Relaxed structures from a DFT study of these cases:
- HfCl4 adsorbed on a full inhibitor layer of (dimethylamino)trimethylsilane (bound by SiMe3(NMe2) → SiC5H14N* + ½ H2; 0.9 per nm²) on bare NiSi(010), in the setting Pnma, whose b is the shortest axis
- the reaction HfCl4 → HfCl3* + Cl* at a full inhibitor layer of (dimethylamino)trimethylsilane (bound by SiMe3(NMe2) → SiC5H14N* + ½ H2; 0.9 per nm²) on bare NiSi(010), in the setting Pnma, whose b is the shortest axis
- the reaction [C5H14NSi]* + HfCl4 → Cl* + [C5H14NSi]HfCl3* at a full inhibitor layer of (dimethylamino)trimethylsilane (bound by SiMe3(NMe2) → SiC5H14N* + ½ H2; 0.9 per nm²) on bare NiSi(010), in the setting Pnma, whose b is the shortest axis

They can include metastable forms and reference structures, such as a clean host or a free molecule. Learned potentials proposed many of the starting structures, and made any amorphous part.

A slab (C5Cl4H14HfNNi40Si41), relaxed in r2SCAN+rVV10 with the first 32 atoms held:
106
Lattice="10.1792 0 0 0 11.0949 0 0 0 27.5" pbc="T T F"
Si 4.181 0.468 6
Si 9.271 0.468 6
Si 1.636 2.305 6
Si 6.726 2.305 6
Ni 5.048 3.819 6
Ni 10.138 3.819 6
Ni 2.503 4.502 6
Ni 7.593 4.502 6
Si 4.181 6.016 6
Si 9.271 6.016 6
Si 1.636 7.853 6
Si 6.726 7.853 6
Ni 5.048 9.367 6
Ni 10.138 9.367 6
Ni 2.503 10.049 6
Ni 7.593 10.049 6
Ni 2.586 1.045 7.674
Ni 7.676 1.045 7.674
Ni 0.041 1.728 7.674
Ni 5.131 1.728 7.674
Si 3.453 3.242 7.674
Si 8.543 3.242 7.674
Si 0.908 5.079 7.674
Si 5.998 5.079 7.674
Ni 2.586 6.593 7.674
Ni 7.676 6.593 7.674
Ni 0.041 7.276 7.674
Ni 5.131 7.276 7.674
Si 3.453 8.79 7.674
Si 8.543 8.79 7.674
Si 0.908 10.626 7.674
Si 5.998 10.626 7.674
Si 4.161 0.229 9.144
Si 1.616 2.531 9.139
Si 6.724 2.529 9.149
Si 9.25 0.234 9.161
Ni 5.016 3.967 9.385
Ni 10.097 3.966 9.381
Ni 2.492 4.639 9.375
Ni 7.583 4.634 9.372
Si 9.276 6.163 9.443
Si 6.709 7.746 9.419
Ni 5.013 9.23 9.376
Ni 10.113 9.231 9.358
Ni 2.451 9.905 9.389
Ni 7.535 9.905 9.412
Si 4.177 6.168 9.46
Si 1.638 7.717 9.47
Ni 2.536 1.058 10.482
Ni 7.636 1.057 10.518
Ni 0.019 1.7 10.507
Ni 5.116 1.688 10.466
Si 3.412 3.125 10.83
Si 8.488 3.135 10.873
Si 0.814 10.664 10.914
Si 5.906 10.679 10.938
Si 6.05 5.045 11.198
Si 1.016 5.054 11.178
Ni 7.654 6.667 11.2
Si 3.525 8.896 11.247
Ni 2.607 6.682 11.348
Ni 5.114 7.226 11.33
Ni 0.042 7.265 11.29
Si 8.61 8.901 11.309
Si 4.223 0.994 12.442
Ni 5.032 3.317 12.37
Ni 10.131 3.365 12.41
Si 9.289 0.984 12.47
Si 6.786 1.84 12.508
Si 1.719 1.87 12.478
Si 9.241 5.533 12.509
Ni 2.454 10.608 12.461
Ni 7.525 10.559 12.476
Ni 2.48 4.082 12.555
Ni 7.537 4.085 12.605
Si 4.227 5.521 12.766
Si 1.642 8.329 12.825
Si 6.636 8.284 12.781
Ni 4.94 9.889 12.783
Ni 10.098 9.913 12.796
H 8.118 7.393 14.501
C 7.046 7.632 14.508
H 7.346 4.031 14.646
N 4.585 5.621 14.707
H 5.022 3.524 14.848
H 2.534 6.145 14.863
H 3.314 3.947 15.04
H 3.666 7.508 14.955
Cl 4.52 9.809 15.087
Cl 9.737 9.799 15.099
Hf 2.008 10.051 15.059
H 6.939 8.492 15.179
C 4.336 4.254 15.276
C 3.495 6.482 15.257
Si 6.235 6.212 15.401
C 7.322 4.699 15.523
H 8.353 5.013 15.707
Cl 2.028 1.182 15.852
H 3.478 6.421 16.343
H 7.012 4.07 16.362
H 4.449 4.292 16.362
Cl 2.043 8.736 17.035
C 5.879 6.78 17.139
H 5.29 7.698 17.168
H 6.849 6.999 17.598
H 5.389 6.03 17.762

A slab (C5H14NNi40Si41), relaxed in r2SCAN+rVV10 with the first 32 atoms held:
101
Lattice="10.1792 0 0 0 11.0949 0 0 0 25" pbc="T T F"
Si 4.181 0.468 6
Si 9.271 0.468 6
Si 1.636 2.305 6
Si 6.726 2.305 6
Ni 5.048 3.819 6
Ni 10.138 3.819 6
Ni 2.503 4.502 6
Ni 7.593 4.502 6
Si 4.181 6.016 6
Si 9.271 6.016 6
Si 1.636 7.853 6
Si 6.726 7.853 6
Ni 5.048 9.367 6
Ni 10.138 9.367 6
Ni 2.503 10.049 6
Ni 7.593 10.049 6
Ni 2.586 1.045 7.674
Ni 7.676 1.045 7.674
Ni 0.041 1.728 7.674
Ni 5.131 1.728 7.674
Si 3.453 3.242 7.674
Si 8.543 3.242 7.674
Si 0.908 5.079 7.674
Si 5.998 5.079 7.674
Ni 2.586 6.593 7.674
Ni 7.676 6.593 7.674
Ni 0.041 7.276 7.674
Ni 5.131 7.276 7.674
Si 3.453 8.79 7.674
Si 8.543 8.79 7.674
Si 0.908 10.626 7.674
Si 5.998 10.626 7.674
Si 4.173 0.292 9.181
Si 9.273 0.293 9.192
Si 1.631 2.474 9.186
Si 6.722 2.491 9.184
Ni 10.102 3.919 9.34
Ni 5.018 3.943 9.386
Ni 2.486 4.606 9.384
Ni 7.573 4.604 9.366
Si 4.166 6.14 9.444
Si 9.257 6.114 9.411
Si 1.623 7.734 9.438
Si 6.708 7.752 9.411
Ni 5.026 9.26 9.381
Ni 10.115 9.263 9.392
Ni 2.464 9.94 9.354
Ni 7.561 9.938 9.371
Ni 2.582 1.058 10.613
Ni 7.679 1.076 10.594
Ni 0.037 1.718 10.622
Ni 5.128 1.71 10.6
Si 3.419 3.146 10.886
Si 8.52 3.17 10.908
Si 0.873 10.721 10.906
Si 5.98 10.725 10.882
Si 0.935 5.016 11.153
Si 6.025 5.039 11.192
Ni 7.64 6.628 11.192
Ni 10.156 7.223 11.239
Si 3.494 8.847 11.158
Si 8.496 8.833 11.21
Ni 2.551 6.649 11.299
Ni 5.1 7.229 11.296
Si 6.793 1.9 12.545
Ni 5.006 3.403 12.457
Ni 10.121 3.381 12.507
Si 1.532 8.354 12.534
Ni 2.486 10.49 12.48
Ni 7.524 10.516 12.495
Si 4.29 0.869 12.587
Si 9.337 0.882 12.576
Si 1.759 1.935 12.573
Ni 7.526 4.13 12.604
Ni 2.455 4.167 12.56
Si 9.24 5.556 12.63
Ni 4.986 9.741 12.556
Ni 10.021 9.752 12.579
Si 4.173 5.623 12.745
Si 6.661 8.227 12.759
C 7.028 7.676 14.543
H 4.032 8.174 14.481
H 2.575 7.17 14.613
H 8.088 7.389 14.585
H 6.833 4.063 14.66
N 4.387 6.085 14.702
C 3.59 7.311 14.989
H 2.7 4.852 15.067
H 6.931 8.586 15.147
H 4.256 4.021 15.208
C 3.731 4.951 15.423
Si 6.088 6.346 15.433
C 6.918 4.691 15.559
H 7.983 4.836 15.756
H 3.545 7.492 16.064
H 6.496 4.11 16.384
H 3.719 5.148 16.498
C 5.824 6.948 17.187
H 5.449 7.971 17.238
H 6.812 6.948 17.659
H 5.181 6.309 17.796

A slab (C5Cl4H14HfNNi40Si41), relaxed in r2SCAN+rVV10 with the first 32 atoms held:
106
Lattice="10.1792 0 0 0 11.0949 0 0 0 27.5" pbc="T T F"
Si 4.181 0.468 6
Si 9.271 0.468 6
Si 1.636 2.305 6
Si 6.726 2.305 6
Ni 5.048 3.819 6
Ni 10.138 3.819 6
Ni 2.503 4.502 6
Ni 7.593 4.502 6
Si 4.181 6.016 6
Si 9.271 6.016 6
Si 1.636 7.853 6
Si 6.726 7.853 6
Ni 5.048 9.367 6
Ni 10.138 9.367 6
Ni 2.503 10.049 6
Ni 7.593 10.049 6
Ni 2.586 1.045 7.674
Ni 7.676 1.045 7.674
Ni 0.041 1.728 7.674
Ni 5.131 1.728 7.674
Si 3.453 3.242 7.674
Si 8.543 3.242 7.674
Si 0.908 5.079 7.674
Si 5.998 5.079 7.674
Ni 2.586 6.593 7.674
Ni 7.676 6.593 7.674
Ni 0.041 7.276 7.674
Ni 5.131 7.276 7.674
Si 3.453 8.79 7.674
Si 8.543 8.79 7.674
Si 0.908 10.626 7.674
Si 5.998 10.626 7.674
Si 4.184 0.424 9.308
Si 9.251 0.418 9.287
Si 1.639 2.378 9.251
Si 6.721 2.353 9.31
Ni 10.119 3.846 9.304
Si 9.251 6.034 9.347
Ni 10.116 9.327 9.328
Ni 5.034 3.857 9.392
Ni 2.501 4.543 9.361
Ni 7.573 4.535 9.365
Si 4.179 6.077 9.398
Si 1.624 7.804 9.373
Si 6.723 7.821 9.38
Ni 5.05 9.333 9.364
Ni 2.477 10.01 9.364
Ni 7.586 10.018 9.366
Ni 2.54 1.041 10.843
Ni 0.067 1.74 10.836
Ni 7.693 1.104 10.96
Ni 5.141 1.722 10.964
Si 3.389 3.145 10.961
Si 8.572 3.223 10.972
Si 0.912 5.041 11.033
Si 6.009 5.149 11.05
Ni 0.017 7.239 11.049
Si 3.463 8.747 11.009
Si 0.809 10.653 10.974
Si 6.031 10.685 10.957
Ni 7.69 6.637 11.101
Si 8.594 8.802 11.114
Ni 2.581 6.588 11.15
Ni 5.139 7.256 11.198
Ni 4.976 3.766 12.405
Ni 2.425 10.155 12.431
Si 4.144 0.437 12.483
Ni 10.117 3.714 12.537
Ni 2.449 4.351 12.508
Ni 7.548 4.422 12.492
Si 1.578 8.069 12.501
Ni 4.996 9.463 12.452
Ni 7.584 10.172 12.46
Si 9.31 0.619 12.592
Si 6.702 2.318 12.635
Si 9.297 5.815 12.62
Si 1.643 2.178 12.702
Si 6.744 8.04 12.736
Si 4.166 5.846 12.762
Ni 10.122 9.567 12.753
Cl 6.655 1.415 14.573
C 6.988 7.627 14.572
H 4.095 8.404 14.559
H 7.096 4.307 14.657
N 4.267 6.28 14.714
H 8.036 7.337 14.724
H 2.553 7.531 14.673
Hf 0.934 0.416 14.753
H 2.466 5.184 15.009
C 3.584 7.565 15.039
H 6.872 8.592 15.081
H 3.948 4.221 15.173
Cl 9.976 9.428 15.264
C 3.494 5.187 15.388
Si 5.973 6.387 15.497
C 6.756 4.717 15.615
Cl 2.994 0.088 15.862
Cl 10.066 2 16.108
H 6.122 3.961 16.079
H 3.554 7.72 16.117
H 7.648 4.829 16.241
H 3.471 5.362 16.465
C 5.718 7.005 17.242
H 5.392 8.044 17.296
H 6.7 6.953 17.723
H 5.041 6.393 17.841

A slab (C5Cl4H14HfNNi40Si41), relaxed in r2SCAN+rVV10 with the first 32 atoms held:
106
Lattice="10.1792 0 0 0 11.0949 0 0 0 27.5" pbc="T T F"
Si 4.181 0.468 6
Si 9.271 0.468 6
Si 1.636 2.305 6
Si 6.726 2.305 6
Ni 5.048 3.819 6
Ni 10.138 3.819 6
Ni 2.503 4.502 6
Ni 7.593 4.502 6
Si 4.181 6.016 6
Si 9.271 6.016 6
Si 1.636 7.853 6
Si 6.726 7.853 6
Ni 5.048 9.367 6
Ni 10.138 9.367 6
Ni 2.503 10.049 6
Ni 7.593 10.049 6
Ni 2.586 1.045 7.674
Ni 7.676 1.045 7.674
Ni 0.041 1.728 7.674
Ni 5.131 1.728 7.674
Si 3.453 3.242 7.674
Si 8.543 3.242 7.674
Si 0.908 5.079 7.674
Si 5.998 5.079 7.674
Ni 2.586 6.593 7.674
Ni 7.676 6.593 7.674
Ni 0.041 7.276 7.674
Ni 5.131 7.276 7.674
Si 3.453 8.79 7.674
Si 8.543 8.79 7.674
Si 0.908 10.626 7.674
Si 5.998 10.626 7.674
Si 4.184 0.426 9.309
Si 9.25 0.418 9.289
Si 1.638 2.377 9.252
Si 6.721 2.351 9.311
Ni 10.118 3.846 9.305
Si 9.252 6.035 9.347
Ni 10.116 9.327 9.327
Ni 5.035 3.855 9.392
Ni 2.5 4.543 9.362
Ni 7.574 4.535 9.364
Si 4.182 6.072 9.397
Si 1.625 7.806 9.371
Si 6.723 7.822 9.379
Ni 5.049 9.333 9.362
Ni 2.477 10.012 9.365
Ni 7.586 10.019 9.366
Ni 2.539 1.041 10.845
Ni 0.066 1.74 10.839
Ni 7.692 1.105 10.962
Ni 5.139 1.723 10.966
Si 3.388 3.146 10.964
Si 8.571 3.222 10.972
Si 0.908 5.046 11.032
Si 3.466 8.745 11.006
Si 0.81 10.654 10.974
Si 6.03 10.686 10.957
Si 6.01 5.146 11.05
Ni 2.583 6.587 11.145
Ni 7.689 6.636 11.1
Ni 0.015 7.243 11.051
Si 8.591 8.802 11.113
Ni 5.14 7.255 11.197
Ni 4.976 3.766 12.406
Ni 2.427 10.152 12.431
Si 4.144 0.435 12.483
Ni 10.113 3.722 12.536
Ni 2.445 4.354 12.508
Ni 7.549 4.422 12.493
Si 1.584 8.067 12.497
Ni 4.996 9.462 12.451
Ni 7.582 10.172 12.459
Si 9.31 0.612 12.593
Si 6.704 2.318 12.637
Si 9.294 5.822 12.627
Si 1.633 2.181 12.703
Si 6.743 8.038 12.732
Ni 10.123 9.559 12.746
Si 4.165 5.845 12.763
Cl 6.66 1.425 14.579
C 6.983 7.637 14.569
H 4.049 8.393 14.57
Hf 0.946 0.399 14.747
H 7.002 4.282 14.666
N 4.265 6.272 14.717
H 8.03 7.347 14.725
H 2.526 7.487 14.684
H 2.488 5.14 15.016
C 3.557 7.541 15.048
H 6.868 8.607 15.071
H 3.988 4.203 15.159
Cl 9.98 9.414 15.258
C 3.518 5.158 15.387
Si 5.968 6.405 15.503
C 6.757 4.74 15.631
Cl 3.002 0.07 15.868
Cl 10.075 1.982 16.102
H 3.526 7.692 16.127
H 6.163 4.016 16.191
H 7.705 4.874 16.162
H 3.502 5.324 16.466
C 5.708 7.044 17.239
H 5.397 8.088 17.277
H 6.684 6.982 17.73
H 5.015 6.45 17.838

A slab (C5Cl4H14HfNNi40Si41), relaxed in r2SCAN+rVV10 with the first 32 atoms held:
106
Lattice="10.1792 0 0 0 11.0949 0 0 0 27.5" pbc="T T F"
Si 4.181 0.468 6
Si 9.271 0.468 6
Si 1.636 2.305 6
Si 6.726 2.305 6
Ni 5.048 3.819 6
Ni 10.138 3.819 6
Ni 2.503 4.502 6
Ni 7.593 4.502 6
Si 4.181 6.016 6
Si 9.271 6.016 6
Si 1.636 7.853 6
Si 6.726 7.853 6
Ni 5.048 9.367 6
Ni 10.138 9.367 6
Ni 2.503 10.049 6
Ni 7.593 10.049 6
Ni 2.586 1.045 7.674
Ni 7.676 1.045 7.674
Ni 0.041 1.728 7.674
Ni 5.131 1.728 7.674
Si 3.453 3.242 7.674
Si 8.543 3.242 7.674
Si 0.908 5.079 7.674
Si 5.998 5.079 7.674
Ni 2.586 6.593 7.674
Ni 7.676 6.593 7.674
Ni 0.041 7.276 7.674
Ni 5.131 7.276 7.674
Si 3.453 8.79 7.674
Si 8.543 8.79 7.674
Si 0.908 10.626 7.674
Si 5.998 10.626 7.674
Si 4.183 0.301 9.182
Si 9.269 0.295 9.193
Si 1.638 2.48 9.194
Si 6.711 2.483 9.193
Ni 2.466 9.958 9.328
Ni 4.998 3.936 9.396
Ni 10.117 3.923 9.38
Ni 2.486 4.598 9.375
Ni 7.581 4.601 9.367
Si 4.172 6.13 9.429
Si 9.278 6.107 9.411
Si 1.614 7.769 9.397
Si 6.704 7.756 9.407
Ni 5.029 9.272 9.381
Ni 10.107 9.27 9.379
Ni 7.561 9.938 9.382
Ni 2.581 1.054 10.596
Ni 7.676 1.07 10.61
Ni 0.047 1.696 10.626
Ni 5.099 1.724 10.62
Si 8.523 3.143 10.9
Si 0.896 10.687 10.912
Si 5.97 10.73 10.894
Si 3.345 3.166 11.006
Si 6.082 5.007 11.176
Ni 7.65 6.631 11.178
Ni 2.547 6.685 11.189
Ni 0.003 7.213 11.237
Si 8.527 8.826 11.212
Si 3.482 8.874 11.158
Si 1.09 4.922 11.251
Ni 5.101 7.225 11.283
Si 4.06 5.476 12.448
Ni 10.1 3.322 12.526
Ni 5.049 3.385 12.483
Si 9.247 5.502 12.507
Ni 2.491 10.501 12.523
Ni 7.532 10.488 12.495
Si 4.309 0.856 12.593
Si 9.328 0.855 12.584
Si 1.688 1.779 12.563
Si 6.823 1.878 12.599
Ni 7.545 4.093 12.615
Si 1.567 8.311 12.607
Ni 4.995 9.719 12.569
Ni 10.05 9.732 12.592
Si 6.689 8.225 12.776
Ni 2.417 3.977 12.916
H 4.046 7.935 14.315
H 7.107 6.436 14.465
C 7.178 7.53 14.495
H 8.251 7.748 14.603
H 4.956 5.526 14.949
Cl 1.854 4.605 14.994
H 5.265 10.24 15.194
H 2.849 7.055 15.279
C 3.67 7.78 15.337
H 3.322 8.747 15.712
H 6.885 10.525 15.774
C 4.922 5.777 16.018
Si 6.375 8.176 16.031
C 5.962 9.978 15.996
N 4.772 7.251 16.217
H 4.024 5.23 16.373
H 5.817 5.411 16.517
H 5.569 10.344 16.945
H 8.302 8.241 17.511
H 7.563 6.655 17.629
C 7.34 7.721 17.559
Cl 1.445 6.583 17.93
Hf 3.69 7.063 18.047
H 6.854 8.038 18.486
Cl 3.863 9.16 18.969
Cl 4.749 5.632 19.507

A slab (C5Cl4H14HfNNi40Si41), relaxed in r2SCAN+rVV10 with the first 32 atoms held:
106
Lattice="10.1792 0 0 0 11.0949 0 0 0 27.5" pbc="T T F"
Si 4.181 0.468 6
Si 9.271 0.468 6
Si 1.636 2.305 6
Si 6.726 2.305 6
Ni 5.048 3.819 6
Ni 10.138 3.819 6
Ni 2.503 4.502 6
Ni 7.593 4.502 6
Si 4.181 6.016 6
Si 9.271 6.016 6
Si 1.636 7.853 6
Si 6.726 7.853 6
Ni 5.048 9.367 6
Ni 10.138 9.367 6
Ni 2.503 10.049 6
Ni 7.593 10.049 6
Ni 2.586 1.045 7.674
Ni 7.676 1.045 7.674
Ni 0.041 1.728 7.674
Ni 5.131 1.728 7.674
Si 3.453 3.242 7.674
Si 8.543 3.242 7.674
Si 0.908 5.079 7.674
Si 5.998 5.079 7.674
Ni 2.586 6.593 7.674
Ni 7.676 6.593 7.674
Ni 0.041 7.276 7.674
Ni 5.131 7.276 7.674
Si 3.453 8.79 7.674
Si 8.543 8.79 7.674
Si 0.908 10.626 7.674
Si 5.998 10.626 7.674
Si 4.176 0.296 9.187
Si 9.266 0.276 9.181
Si 1.638 2.488 9.192
Si 6.718 2.487 9.179
Ni 5.009 3.928 9.341
Ni 10.103 3.93 9.373
Ni 2.485 4.607 9.369
Ni 7.565 4.607 9.394
Si 4.173 6.13 9.443
Si 9.246 6.111 9.409
Si 1.622 7.747 9.422
Si 6.712 7.725 9.447
Ni 5.032 9.263 9.38
Ni 10.11 9.257 9.386
Ni 2.466 9.946 9.351
Ni 7.559 9.92 9.383
Ni 2.583 1.072 10.613
Ni 7.675 1.067 10.587
Ni 0.039 1.699 10.588
Ni 5.124 1.722 10.601
Si 8.518 3.145 10.896
Si 3.433 3.183 10.914
Si 0.881 10.713 10.9
Si 5.976 10.728 10.881
Si 0.925 5.008 11.195
Si 6.008 5.012 11.18
Ni 2.543 6.632 11.241
Ni 10.16 7.227 11.196
Si 3.491 8.839 11.157
Si 8.499 8.814 11.224
Ni 7.644 6.626 11.286
Ni 5.104 7.222 11.29
Ni 10.089 3.328 12.492
Ni 5.024 3.36 12.525
Si 1.545 8.325 12.548
Ni 2.479 10.494 12.486
Ni 7.528 10.501 12.488
Si 4.267 0.895 12.568
Si 9.335 0.879 12.562
Si 1.73 1.905 12.575
Si 6.83 1.898 12.572
Ni 2.433 4.133 12.608
Ni 7.53 4.127 12.578
Ni 10.034 9.746 12.572
Ni 4.97 9.761 12.551
Si 4.143 5.56 12.692
Si 9.262 5.561 12.719
Si 6.632 8.254 12.804
H 3.877 7.249 14.434
H 6.701 6.576 14.634
C 6.947 7.645 14.582
H 3.858 9.022 14.63
Cl 9.954 6.08 14.693
H 8.035 7.688 14.73
C 3.688 8.07 15.155
H 5.446 10.714 15.2
H 2.606 7.963 15.395
H 7.128 10.737 15.63
C 6.152 10.359 15.957
Si 6.289 8.512 16.071
H 4.947 5.849 16.183
Cl 2.625 0.155 16.265
N 4.544 7.93 16.365
C 4.465 6.534 16.886
H 5.926 10.833 16.918
H 3.421 6.229 16.987
Hf 3.137 9.27 17.31
H 8.213 8.483 17.54
H 7.405 6.928 17.625
C 7.23 8.005 17.591
H 4.958 6.479 17.855
Cl 1.204 8.14 17.879
H 6.756 8.322 18.522
Cl 4.23 9.72 19.297

A slab (C5H14NNi40Si41), relaxed in r2SCAN+rVV10 with the first 32 atoms held:
101
Lattice="10.1792 0 0 0 11.0949 0 0 0 25" pbc="T T F"
Si 4.181 0.468 6
Si 9.271 0.468 6
Si 1.636 2.305 6
Si 6.726 2.305 6
Ni 5.048 3.819 6
Ni 10.138 3.819 6
Ni 2.503 4.502 6
Ni 7.593 4.502 6
Si 4.181 6.016 6
Si 9.271 6.016 6
Si 1.636 7.853 6
Si 6.726 7.853 6
Ni 5.048 9.367 6
Ni 10.138 9.367 6
Ni 2.503 10.049 6
Ni 7.593 10.049 6
Ni 2.586 1.045 7.674
Ni 7.676 1.045 7.674
Ni 0.041 1.728 7.674
Ni 5.131 1.728 7.674
Si 3.453 3.242 7.674
Si 8.543 3.242 7.674
Si 0.908 5.079 7.674
Si 5.998 5.079 7.674
Ni 2.586 6.593 7.674
Ni 7.676 6.593 7.674
Ni 0.041 7.276 7.674
Ni 5.131 7.276 7.674
Si 3.453 8.79 7.674
Si 8.543 8.79 7.674
Si 0.908 10.626 7.674
Si 5.998 10.626 7.674
Si 4.18 0.305 9.197
Si 9.267 0.296 9.198
Si 1.637 2.474 9.195
Si 6.722 2.475 9.191
Ni 5.014 3.922 9.35
Ni 10.106 3.917 9.352
Ni 2.489 4.601 9.367
Ni 7.572 4.595 9.37
Si 4.176 6.128 9.444
Si 9.259 6.109 9.413
Si 1.618 7.752 9.424
Si 6.701 7.754 9.413
Ni 5.028 9.273 9.376
Ni 10.111 9.268 9.392
Ni 7.556 9.939 9.376
Ni 2.47 9.95 9.357
Ni 2.587 1.071 10.627
Ni 7.673 1.068 10.614
Ni 0.04 1.714 10.627
Ni 5.127 1.717 10.63
Si 3.427 3.175 10.916
Si 8.515 3.157 10.912
Si 0.885 10.715 10.907
Si 5.976 10.709 10.915
Si 0.962 4.992 11.166
Si 6.021 5.004 11.169
Ni 2.545 6.64 11.237
Ni 7.633 6.619 11.18
Ni 10.159 7.221 11.238
Si 3.502 8.849 11.169
Si 8.489 8.823 11.21
Ni 5.109 7.223 11.297
Ni 5.008 3.384 12.528
Ni 10.107 3.363 12.52
Ni 2.478 10.482 12.49
Ni 7.536 10.5 12.513
Si 4.274 0.867 12.588
Si 9.35 0.857 12.578
Si 1.742 1.91 12.593
Si 6.802 1.887 12.586
Ni 2.44 4.139 12.619
Ni 7.509 4.112 12.602
Si 9.216 5.523 12.573
Si 1.569 8.31 12.583
Ni 4.987 9.729 12.599
Ni 10.043 9.718 12.562
Si 4.138 5.579 12.66
Si 6.682 8.22 12.818
H 6.917 6.493 14.547
C 7.159 7.564 14.515
H 8.254 7.637 14.584
H 3.502 7.969 14.588
H 5.958 10.648 15.21
H 3.947 9.534 15.299
C 3.708 8.496 15.543
H 4.334 5.878 15.685
H 7.574 10.51 15.875
C 6.534 10.203 16.025
Si 6.424 8.344 16.074
H 2.769 8.494 16.11
N 4.769 7.87 16.294
C 4.46 6.488 16.599
H 6.185 10.636 16.966
H 5.249 6.035 17.2
H 3.523 6.419 17.163
H 7.535 6.602 17.483
C 7.429 7.688 17.506
H 8.436 8.111 17.464
H 6.987 7.97 18.465
